Relaxed structures: amorphous Hf79La21 oxynitride with 7% N

A learned potential made each cell by melting and quenching, and DFT then relaxed it at 0 K.

A cell of the glass, with its volume free (Hf28La7N5O59), relaxed in r2SCAN+rVV10:
99
Lattice="10.9498 0 0 0 10.9498 0 0 0 10.9498" pbc="T T T"
O 9.922 0.071 0.014
O 9.168 6.649 0.009
La 1.389 10.245 0.005
Hf 6.879 2.462 0.094
O 4.985 2.899 0.06
O 5.209 6.114 0.114
Hf 9.134 8.685 0.064
Hf 3.762 4.612 0.219
Hf 7.226 6.009 0.232
O 2.483 6.159 0.206
La 0.445 2.559 0.289
Hf 0.558 6.569 0.26
O 10.826 4.665 0.534
O 3.205 0.836 0.706
O 6.416 0.551 0.973
O 7.16 8.135 0.961
O 1.702 8.394 1.203
O 4.763 9.634 1.509
O 8.053 2.622 1.701
La 3.786 7.497 1.817
O 9.662 9.104 1.924
O 7.307 5.226 2.102
Hf 4.565 0.591 2.208
O 3.673 4.753 2.27
O 0.026 6.795 2.259
La 9.064 0.433 2.453
O 10.683 2.358 2.595
La 9.809 4.887 2.697
O 0.801 10.705 2.688
O 5.226 2.48 2.765
Hf 0.653 8.604 2.974
Hf 7.277 7.839 3.121
Hf 6.905 3.441 3.242
O 3.078 1.35 3.589
O 7.589 9.761 3.556
O 5.445 7.572 3.674
O 2.389 7.959 3.747
Hf 1.002 1.423 3.869
Hf 3.779 3.609 3.926
O 5.07 10.835 4.146
O 1.709 3.393 4.243
O 7.478 1.56 4.295
N 8.271 6.695 4.409
O 8.423 3.961 4.497
O 5.727 4.527 4.457
O 10.703 5.4 4.739
O 10.063 0.767 4.781
O 10.553 8.835 4.751
Hf 6.844 10.793 5.103
O 3.219 5.023 5.494
La 3.849 7.419 5.49
Hf 3.714 0.622 5.621
O 4.372 2.59 5.747
Hf 9.926 7.023 5.661
O 1.613 0.845 5.751
Hf 9.007 2.488 5.767
Hf 7.229 5.312 5.827
Hf 1.164 4.54 5.872
O 8.042 9.349 6.185
O 3.491 9.628 6.185
Hf 9.898 10.164 6.168
O 0.987 6.538 6.543
N 10.722 3.123 6.63
O 5.61 0.329 6.661
O 8.299 0.807 6.859
N 7.563 3.494 6.947
O 5.484 5.765 6.944
N 8.558 6.378 7.106
Hf 4.14 4.134 7.197
O 10.346 8.503 7.318
O 2.236 3.481 7.453
Hf 1.167 1.695 7.565
Hf 6.537 1.872 7.623
O 5.69 8.432 7.563
O 3.187 0.795 7.747
O 10.658 0.182 7.79
O 3.228 7.483 7.882
Hf 7.648 8.186 7.899
Hf 1.077 7.689 8.232
Hf 3.912 9.667 8.172
O 4.933 2.677 8.421
La 9.407 4.688 8.75
Hf 4.933 6.782 8.905
O 2.059 9.431 8.891
O 4.005 5.017 9.039
Hf 9.194 0.53 9.157
O 0.436 6.055 9.163
O 6.96 6.819 9.27
O 7.382 1.46 9.394
O 9.934 2.395 9.393
O 1.555 1.241 9.522
N 7.954 9.587 9.507
O 4.894 0.032 9.563
Hf 3.587 1.693 9.752
O 4.603 8.505 9.983
O 10.94 8.375 10.149
O 7.59 4.224 10.321
O 2.477 3.289 10.528
Hf 5.978 9.758 10.813

A cell of the glass, with its volume free (Hf28La8N4O62), relaxed in r2SCAN+rVV10:
102
Lattice="11.0704 0 0 0 11.0704 0 0 0 11.0704" pbc="T T T"
O 9.114 5.599 0.006
O 2.129 9.762 0.027
O 4.27 0.554 0.126
Hf 3.347 5.848 0.089
O 6.052 2.489 0.416
Hf 3.939 2.684 0.43
O 10.596 8.134 0.389
Hf 9.383 9.658 0.552
N 10.937 2.135 0.655
O 8.331 1.483 0.883
O 7.609 8.532 0.88
O 2.705 4.134 1.244
O 5.136 6.519 1.187
O 2.339 1.356 1.542
Hf 1.247 8.78 1.543
O 2.461 7.06 1.636
O 0.042 10.539 1.588
O 4.963 9.077 1.742
O 6.199 0.171 1.914
O 0.271 4.915 1.86
Hf 3.999 0.048 2.114
Hf 1.192 3.071 2.082
Hf 9.89 1.062 2.232
La 9.052 6.149 2.259
O 4.552 2.193 2.402
Hf 6.733 2.197 2.399
O 7.255 4.21 2.43
O 8.882 10.253 2.471
Hf 6.89 9.374 2.804
O 2.457 9.889 2.845
Hf 4.253 7.299 2.954
O 0.048 7.753 3.056
O 8.478 1.744 3.492
O 0.167 1.92 3.471
O 8.232 8.013 3.517
Hf 1.017 5.944 3.626
O 4.933 5.6 3.724
O 1.729 3.934 3.995
O 10.204 5.42 4.116
O 4.132 0.337 4.218
O 2.641 7.159 4.202
O 5.453 8.463 4.164
O 6.834 10.647 4.331
O 6.231 2.484 4.357
Hf 6.471 4.574 4.368
Hf 9.822 8.946 4.378
Hf 2.277 10.76 4.83
La 3.823 2.805 4.938
O 7.764 5.766 5.112
O 0.706 9.508 5.115
Hf 7.978 1.055 5.329
Hf 0.448 2.774 5.33
O 9.147 10.458 5.451
Hf 5.331 9.95 5.603
O 0.859 6.227 5.803
N 1.718 1.314 5.928
O 9.94 1.668 5.947
O 9.803 7.881 5.982
Hf 1.973 8.012 6.019
O 5.331 4.213 6.074
Hf 9.598 5.925 6.068
N 3.315 9.628 6.139
O 10.382 4.081 6.403
O 7.66 2.767 6.531
O 6.389 0.42 6.648
O 1.924 3.781 6.928
O 6.025 8.943 7.2
O 4.035 2.051 7.292
O 3.177 6.838 7.252
La 6.001 6.275 7.399
La 10.7 10.491 7.432
Hf 5.922 2.606 7.57
Hf 9.403 2.859 7.62
O 8.276 5.886 7.621
Hf 1.634 5.581 7.701
O 1.111 8.51 7.794
Hf 2.087 1.994 8.05
O 8.774 0.83 8.15
O 8.783 9.235 8.241
Hf 7.178 10.374 8.295
O 10.813 5.761 8.352
O 6.128 4.253 8.568
N 0.019 2.191 8.716
O 1.861 0.092 8.78
La 3.186 9.242 8.801
O 6.369 1.293 9.086
La 9.228 7.221 9.237
O 8.768 3.272 9.565
O 1.999 5.423 9.712
O 6.779 6.883 9.718
O 5.749 9.777 9.829
Hf 9.384 1.384 10.112
O 2.491 2.275 10.075
O 4.001 7.484 10.097
O 10.586 10.783 10.195
O 8.07 10.683 10.338
La 10.992 4.352 10.422
O 4.546 4.393 10.607
La 6.959 4.562 10.666
Hf 1.331 0.59 10.809
Hf 6.282 0.508 10.91
Hf 5.767 8.04 10.984

A cell of the glass, with its volume free (Hf28La7N5O59), relaxed in r2SCAN+rVV10:
99
Lattice="11.037 0 0 0 11.037 0 0 0 11.037" pbc="T T T"
Hf 1.813 9.419 0.106
N 9.628 3.704 0.283
O 8.413 9.068 0.311
Hf 5.03 6.33 0.585
O 3.155 10.83 0.583
O 5.887 4.589 0.93
N 10.941 9.626 0.867
O 1.771 4.3 1.144
O 5.228 8.35 1.098
Hf 0.406 2.871 1.158
Hf 9.797 7.79 1.152
O 2.349 7.841 1.384
O 10.936 6.139 1.591
O 4.384 1.986 1.808
N 8.175 6.572 1.891
O 0.965 1.151 2.016
Hf 9.3 4.842 2.008
O 4.032 6.225 2.34
Hf 1.879 5.939 2.416
Hf 2.978 0.682 2.558
Hf 3.905 8.51 2.64
Hf 10.849 10.446 2.786
O 9.157 0.522 2.925
O 7.887 3.704 2.919
O 1.921 9.933 2.946
O 10.561 3.45 2.955
La 5.573 3.708 3.021
O 9.907 8.545 3.016
O 4.45 10.385 3.146
Hf 7.686 7.014 3.841
O 5.909 8.247 3.777
Hf 9.082 2.258 3.902
O 0.92 6.914 3.948
O 2.463 4.853 4.083
O 2.795 1.444 4.316
O 7.042 1.848 4.496
O 3.365 7.843 4.488
La 6.589 10.542 4.456
O 9.29 5.999 4.608
O 10.732 1.523 4.94
O 6.271 5.948 4.924
Hf 10.457 7.877 4.948
O 10.908 9.937 4.898
O 8.399 8.415 5.141
La 2.493 10.073 5.305
La 1.494 2.897 5.42
Hf 2.062 6.266 5.623
Hf 5.063 7.691 5.605
O 4.603 0.027 5.849
O 8.931 3.309 5.771
O 0.597 4.973 6.044
O 1.132 8.099 6.203
O 8.431 0.432 6.253
O 3.955 6.023 6.373
O 6.276 9.217 6.39
Hf 10.42 0.184 6.484
Hf 7.429 2.164 6.519
O 5.608 3.157 6.456
Hf 9.628 5.053 6.655
O 1.487 0.257 6.905
Hf 5.944 5.154 6.884
O 10.04 7.071 6.976
O 3.714 8.759 6.965
N 7.8 5.391 7.601
O 5.717 7.088 7.553
La 7.951 8.046 7.584
O 2.616 2.897 7.68
Hf 4.933 10.356 7.655
O 6.239 0.964 7.814
O 10.79 1.654 7.873
O 10.272 9.631 7.916
O 1.96 6.395 7.961
Hf 0.528 7.92 8.209
Hf 4.584 2.57 8.255
O 8.134 2.586 8.523
O 10.465 4.467 8.464
Hf 3.827 7.368 8.499
O 5.157 4.518 8.647
Hf 1.764 1.113 8.691
N 3.797 0.622 8.877
O 7.725 9.929 9.107
O 5.027 8.936 9.246
Hf 10.007 2.779 9.384
O 2.192 8.476 9.375
Hf 7.343 0.879 9.567
La 2.049 4.548 9.584
O 0.843 10.688 9.758
La 7.267 4.605 9.943
O 10.41 7.857 9.913
O 5.996 2.353 10.017
Hf 9.889 9.999 10.046
O 3.508 2.871 10.138
O 9.244 0.883 10.242
O 0.844 2.423 10.198
O 3.665 6.226 10.213
O 6.574 6.916 10.334
Hf 6.502 8.969 10.696
Hf 4.461 1.265 10.919
O 6.124 11.016 10.975

A cell of the glass, with its volume free (Hf28La8N4O62), relaxed in r2SCAN+rVV10:
102
Lattice="11.2398 0 0 0 11.2398 0 0 0 11.2398" pbc="T T T"
La 6.856 4.96 0.083
O 9.702 6.748 0.071
O 5.863 2.743 0.157
La 2.066 10.185 0.29
Hf 7.129 1.145 0.49
O 1.352 2.776 0.74
Hf 2.304 4.528 0.732
O 0.431 5.291 1.166
Hf 7.393 8.853 1.217
O 5.068 6.106 1.261
O 0.722 8.468 1.317
O 3.613 8.583 1.326
N 8.631 3.896 1.49
La 10.475 1.993 1.554
Hf 9.719 5.618 1.711
O 7.73 6.851 1.797
O 0.4 11.019 2.002
O 3.135 11.17 2.267
O 7.492 0.964 2.422
O 3.261 4.454 2.424
N 6.106 9.618 2.469
O 8.909 9.279 2.581
O 10.229 7.227 2.93
Hf 10.924 9.155 2.918
Hf 4.086 9.536 3.043
Hf 4.847 5.737 3.213
O 1.191 2.329 3.262
O 6.043 4.036 3.421
Hf 1.589 0.391 3.507
Hf 8.128 3.589 3.532
Hf 8.208 7.363 3.744
O 9.597 2.267 3.754
N 9.128 5.287 3.926
O 4.123 7.557 3.981
Hf 6.936 10.966 4.02
O 1.288 5.464 4.088
Hf 2.239 3.722 4.215
O 6.443 6.524 4.392
O 10.994 10.638 4.36
O 2.455 9.974 4.453
Hf 10.825 6.296 4.744
O 0.55 8.201 4.681
O 7.459 8.987 4.808
O 6.075 1.375 4.927
O 3.958 4.88 4.867
O 5.178 10.064 4.862
O 3.597 2.343 5.138
Hf 5.483 3.346 5.256
Hf 5.644 8.162 5.424
O 9.261 7.449 5.515
O 1.149 0.845 5.591
O 7.549 3.405 5.635
O 8.254 11.101 5.698
La 2.529 6.691 5.835
La 10.188 1.767 5.854
Hf 0.956 9.949 5.905
O 1.296 3.437 5.989
N 0.233 6.107 6.667
Hf 8.488 8.993 6.696
Hf 2.564 1.735 6.774
O 4.224 8.003 6.842
O 6.878 7.701 6.944
O 5.576 4.5 7.015
La 7.923 5.489 7.097
La 6.851 0.93 7.2
O 10.501 9.679 7.162
O 1.68 8.489 7.256
O 2.416 10.986 7.286
O 9.924 3.798 7.432
O 2.651 5.124 7.756
Hf 0.589 4.489 7.884
Hf 11.137 7.643 8.047
Hf 3.445 9.419 7.972
O 9.224 1.287 8.082
O 4.325 2.321 8.075
O 9.177 7.586 8.117
O 1.378 2.452 8.177
O 5.098 10.543 8.152
O 7.739 10.065 8.34
Hf 4.266 4.48 8.541
Hf 9.269 2.931 9.248
O 7.816 4.289 9.23
O 0.395 6.071 9.265
O 6.607 1.108 9.478
La 9.792 10.606 9.534
O 11.07 3.479 9.842
O 5.031 5.819 9.784
O 0.264 8.733 9.845
O 3.54 8.866 9.849
Hf 6.227 10.092 9.757
O 2.933 0.721 10.143
Hf 4.673 1.694 10.074
Hf 1.41 2.055 10.131
O 3.29 3.487 10.29
O 0.24 0.549 10.575
O 6.158 8.334 10.819
O 8.912 1.664 10.897
O 2.459 6.367 11.098
Hf 0.409 7.069 11.079
Hf 4.265 7.358 11.08
O 7.878 10.387 11.133
O 5.338 0.045 11.197

A cell of the glass, with its volume free (Hf28La7N5O59), relaxed in r2SCAN+rVV10:
99
Lattice="11.0513 0 0 0 11.0513 0 0 0 11.0513" pbc="T T T"
O 9.822 0.25 0.047
O 4.603 2.028 0.138
Hf 6.972 7.487 0.239
Hf 0.333 1.94 0.438
O 9.281 2.892 0.49
La 10.53 8.207 0.493
O 7.748 5.728 0.612
O 2.835 9.061 0.902
Hf 9.643 4.918 1.093
O 2.87 5.914 1.052
O 1.767 0.694 1.203
O 0.444 3.968 1.234
O 7.004 1.48 1.274
O 8.334 8.543 1.343
O 5.688 4.061 1.823
Hf 3.823 7.503 1.761
Hf 4.872 2.216 2.121
O 6.039 7.407 2.13
O 10.494 6.43 2.23
Hf 8.566 2.228 2.316
O 4.195 0.221 2.369
O 10.55 1.674 2.359
Hf 2.332 10.263 2.438
O 0.413 9.407 2.463
O 8.644 4.132 2.878
La 1.758 4.881 2.904
O 3.15 2.862 3.024
Hf 6.023 5.474 3.211
O 1.993 7.257 3.209
Hf 7.721 8.374 3.241
O 3.799 9.039 3.406
Hf 10.428 10.983 3.354
O 8.531 0.585 3.489
O 4.253 6.247 3.632
O 1.427 0.385 3.92
Hf 0.118 7.7 3.945
O 5.686 1.604 3.961
O 9.497 8.946 4.022
O 6.736 9.749 4.164
Hf 4.992 10.678 4.232
N 7.328 6.733 4.379
Hf 2.447 2.166 4.833
O 6.3 4.258 4.783
O 1.109 3.636 4.933
O 10.818 6.001 4.933
Hf 3.2 7.648 4.973
La 8.698 4.76 5.242
O 10.44 0.205 5.263
O 3.367 0.188 5.398
N 1.368 8.539 5.411
O 3.89 3.126 5.806
O 4.675 8.913 5.795
Hf 5.988 2.578 5.923
O 2.597 5.904 5.924
Hf 1.217 10.582 5.926
La 8.263 11.027 5.886
Hf 6.559 7.375 6.165
O 5.817 0.476 6.263
N 8.028 2.449 6.343
O 1.448 1.476 6.548
Hf 0.806 5.012 6.493
O 7.401 9.027 6.843
O 8.048 6.352 7.008
O 4.923 6.536 7.013
Hf 3.923 4.675 7.226
Hf 4.262 10.581 7.239
O 10.011 4.358 7.292
O 10.867 9.971 7.323
O 2.429 9.849 7.537
O 5.575 3.56 7.676
O 0.038 6.584 7.776
N 2.042 4.099 7.892
Hf 1.07 8.335 7.996
Hf 8.846 2.844 8.168
O 3.603 1.084 8.42
Hf 1.743 2.094 8.435
O 10.553 1.873 8.644
O 5.106 9.332 8.61
Hf 9.242 6.113 8.656
O 2.565 7.291 8.848
Hf 7.303 9.127 8.833
O 8.52 10.755 8.754
Hf 4.532 7.27 9.044
O 8.192 4.495 9.161
O 6.578 7.177 9.218
Hf 10.605 10.763 9.155
O 4.249 5.235 9.28
O 7.388 1.983 9.434
O 8.761 7.931 9.699
N 0.407 9.021 9.715
O 1.282 0.573 9.783
La 1.775 5.224 10.143
La 6.031 3.812 10.154
O 1.681 2.95 10.331
O 10.395 5.849 10.456
La 3.492 0.088 10.6
Hf 7.839 0.567 10.715
O 6.778 9.912 10.65
O 4.865 7.527 11.022

A cell of the glass, with its volume free (Hf28La8N4O62), relaxed in r2SCAN+rVV10:
102
Lattice="11.2823 0 0 0 11.2823 0 0 0 11.2823" pbc="T T T"
Hf 5.353 10.867 0.011
O 6.181 1.608 0.328
O 6.688 4.879 0.307
O 10.684 7.023 0.31
Hf 4.105 7.77 0.346
O 5.854 8.744 0.544
Hf 10.987 2.879 0.562
O 1.678 2.704 0.69
O 4.081 3.536 0.736
Hf 7.879 9.165 0.724
O 9.219 10.702 0.742
O 0.652 9.647 0.754
Hf 1.048 7.7 1.263
La 8.739 5.716 1.381
O 6.68 10.651 1.636
O 4.292 0.405 1.673
O 10.712 4.522 1.669
O 4.647 6.294 1.677
Hf 5.54 4.517 1.825
O 1.744 5.804 1.793
Hf 11.003 11.128 1.756
O 3.067 8.69 1.933
O 1.702 0.446 1.982
O 8.039 7.829 2.13
O 10.404 1.802 2.283
Hf 2.863 2.224 2.287
Hf 6.403 1.187 2.422
O 7.486 2.96 2.544
Hf 3.149 10.439 3.012
O 4.8 2.941 3.123
O 6.749 5.49 3.184
O 0.263 7.298 3.201
La 5.816 7.984 3.203
O 8.148 0.543 3.409
O 1.922 3.529 3.438
Hf 0.646 5.036 3.375
O 10.462 10.201 3.454
Hf 9.033 2.388 3.717
O 3.144 1.031 4.085
O 10.144 4.083 4.071
O 4.59 9.733 4.204
O 5.747 0.775 4.302
O 1.717 9.925 4.305
Hf 0.143 8.714 4.57
O 7.154 9.352 4.582
Hf 8.923 10.584 4.849
Hf 4.59 2.236 5.111
Hf 6.852 5.15 5.098
O 9.539 8.591 5.199
O 9.547 1.241 5.39
O 8.072 3.427 5.437
O 6.124 6.987 5.402
N 0.484 5.452 5.545
O 8.548 6.143 5.639
Hf 5.81 10.608 5.787
O 5.551 3.888 5.978
Hf 9.876 4.662 6.032
Hf 7.798 8.028 6.121
O 10.89 10.588 6.27
La 2.239 11.216 6.292
O 3.111 2.123 6.432
O 1.009 8.357 6.429
O 5.788 1.292 6.648
N 7.742 10.317 6.733
O 4.281 10.015 6.947
Hf 0.778 6.527 7.247
Hf 10.188 1.04 7.305
Hf 6.979 2.792 7.307
O 10.509 3.137 7.267
La 1.767 3.403 7.668
O 0.826 1.199 7.845
O 8.072 4.532 7.753
O 9.426 8.227 7.85
O 6.751 7.965 7.916
O 2.404 5.877 8.036
Hf 11.14 9.467 7.974
O 10.436 5.607 8.058
O 8.553 1.902 8.403
La 3.427 8.319 8.467
O 1.752 10.058 8.512
Hf 7.953 9.484 8.686
O 6.025 3.411 8.932
N 9.821 10.805 8.903
O 0.436 7.783 8.975
Hf 9.576 3.821 9.082
La 6.679 5.939 9.387
O 3.176 3.328 9.46
Hf 9.955 7.053 9.721
O 4.611 6.792 9.915
O 0.167 3.85 9.981
O 4.174 0.802 10.071
O 8.941 5.367 10.227
O 7.203 10.744 10.169
Hf 4.852 2.627 10.335
N 8.276 8.072 10.31
Hf 9.019 0.662 10.417
La 1.923 0.035 10.461
O 3.839 9.588 10.512
O 9.181 2.677 10.79
La 2.254 4.922 10.9
O 2.237 7.328 10.952
O 11.038 0.896 11.109
